Relaxed surfaces of Hf4MoN4 (I4/m)

Miller indices refer to the conventional cell with roughly a = 7.0 Å, c = 4.5 Å. A slab's termination, or an adsorbate's site, needn't be the most stable one. Unless it was free, the lattice is the bulk crystal's, which may come from another functional.

A (001) slab (20 Hf, 5 Mo and 20 N atoms), relaxed in r2SCAN:
45
Lattice="7.0062 0 0 0 7.0062 0 0 0 24.0413" pbc="T T F"
N 4.852 0.711 7.477
N 0.711 2.155 7.477
N 6.295 4.852 7.477
N 2.155 6.295 7.477
Hf 2.733 1.354 7.58
Hf 5.652 2.733 7.58
Hf 1.354 4.273 7.58
Hf 4.273 5.652 7.58
Mo 0 0 7.693
N 2.814 1.366 9.737
N 5.641 2.814 9.737
N 1.366 4.192 9.737
N 4.192 5.641 9.737
Hf 4.939 0.706 9.79
Hf 0.706 2.068 9.79
Mo 3.503 3.503 9.79
Hf 6.3 4.939 9.79
Hf 2.068 6.3 9.79
Mo 0 0 12.021
N 4.855 0.701 12.021
Hf 2.781 1.421 12.021
N 0.701 2.151 12.021
Hf 5.585 2.781 12.021
Hf 1.421 4.226 12.021
N 6.305 4.855 12.021
Hf 4.226 5.585 12.021
N 2.151 6.305 12.021
Hf 4.939 0.706 14.252
N 2.814 1.366 14.304
Hf 0.706 2.068 14.252
N 5.641 2.814 14.304
Mo 3.503 3.503 14.251
N 1.366 4.192 14.304
Hf 6.3 4.939 14.252
N 4.192 5.641 14.304
Hf 2.068 6.3 14.252
Mo 0 0 16.349
Hf 2.733 1.354 16.461
Hf 5.652 2.733 16.461
Hf 1.354 4.273 16.461
Hf 4.273 5.652 16.461
N 4.852 0.711 16.564
N 0.711 2.155 16.564
N 6.295 4.852 16.564
N 2.155 6.295 16.564

A (310) slab (20 Hf, 5 Mo and 20 N atoms), relaxed in r2SCAN:
45
Lattice="4.5207 0 0 2.2603 11.0778 0 0 0 23.9449" pbc="T T F"
N 2.26 4.45 7.338
N 2.26 0.01 7.461
N 4.521 2.198 7.456
N 4.521 6.661 7.463
Hf 2.26 2.253 7.602
Hf 4.521 4.468 7.609
Hf 2.26 6.607 7.643
Hf 2.26 11.018 7.581
Mo 4.521 8.866 7.786
N 4.521 0.05 9.688
N 2.26 2.173 9.703
Mo 2.26 4.43 9.709
Hf 4.521 6.649 9.738
Hf 4.521 11.038 9.726
Hf 4.521 2.252 9.771
N 2.26 6.688 9.772
Hf 2.26 8.898 9.769
N 4.521 8.837 9.882
Hf 2.26 2.198 11.923
Mo 0 0 11.972
N 4.521 2.26 11.964
N 2.26 4.427 11.974
Hf 4.521 4.455 11.972
Hf 2.26 6.623 11.973
N 4.521 6.651 11.97
N 2.26 8.818 11.981
Hf 4.521 8.88 12.022
N 2.26 2.24 14.063
Hf 2.26 0.04 14.219
Hf 4.521 2.18 14.176
Hf 2.26 4.429 14.207
N 4.521 4.39 14.173
Mo 4.521 6.648 14.235
Hf 2.26 8.826 14.173
N 4.521 8.905 14.242
N 2.26 11.028 14.257
Mo 2.26 2.212 16.159
Hf 4.521 4.471 16.302
Hf 2.26 6.61 16.335
Hf 4.521 8.825 16.343
Hf 4.521 0.06 16.364
N 2.26 4.417 16.482
N 2.26 8.88 16.489
N 4.521 11.068 16.484
N 4.521 6.628 16.607

A (100) slab (12 Hf, 3 Mo and 12 N atoms), relaxed in r2SCAN:
27
Lattice="4.5207 0 0 0 7.0062 0 0 0 24.8288" pbc="T T F"
N 2.26 3.981 7.501
Hf 0 4.063 7.576
N 0 2.096 8.197
Hf 2.26 2.005 8.331
Mo 0 0.131 9.099
Hf 2.26 5.079 9.422
N 0 4.889 9.485
N 2.26 2.861 10.266
Hf 0 2.808 10.365
Hf 2.26 0.724 11.046
N 0 0.738 11.138
Hf 0 5.598 11.613
N 2.26 5.625 11.658
Mo 2.26 3.503 12.414
Hf 0 1.408 13.216
N 2.26 1.382 13.171
N 0 6.268 13.691
Hf 2.26 6.282 13.783
Hf 0 4.198 14.464
N 2.26 4.145 14.563
N 0 2.117 15.344
Hf 2.26 1.927 15.407
Mo 0 6.875 15.73
Hf 2.26 5.001 16.498
N 0 4.91 16.632
Hf 0 2.943 17.252
N 2.26 3.025 17.328
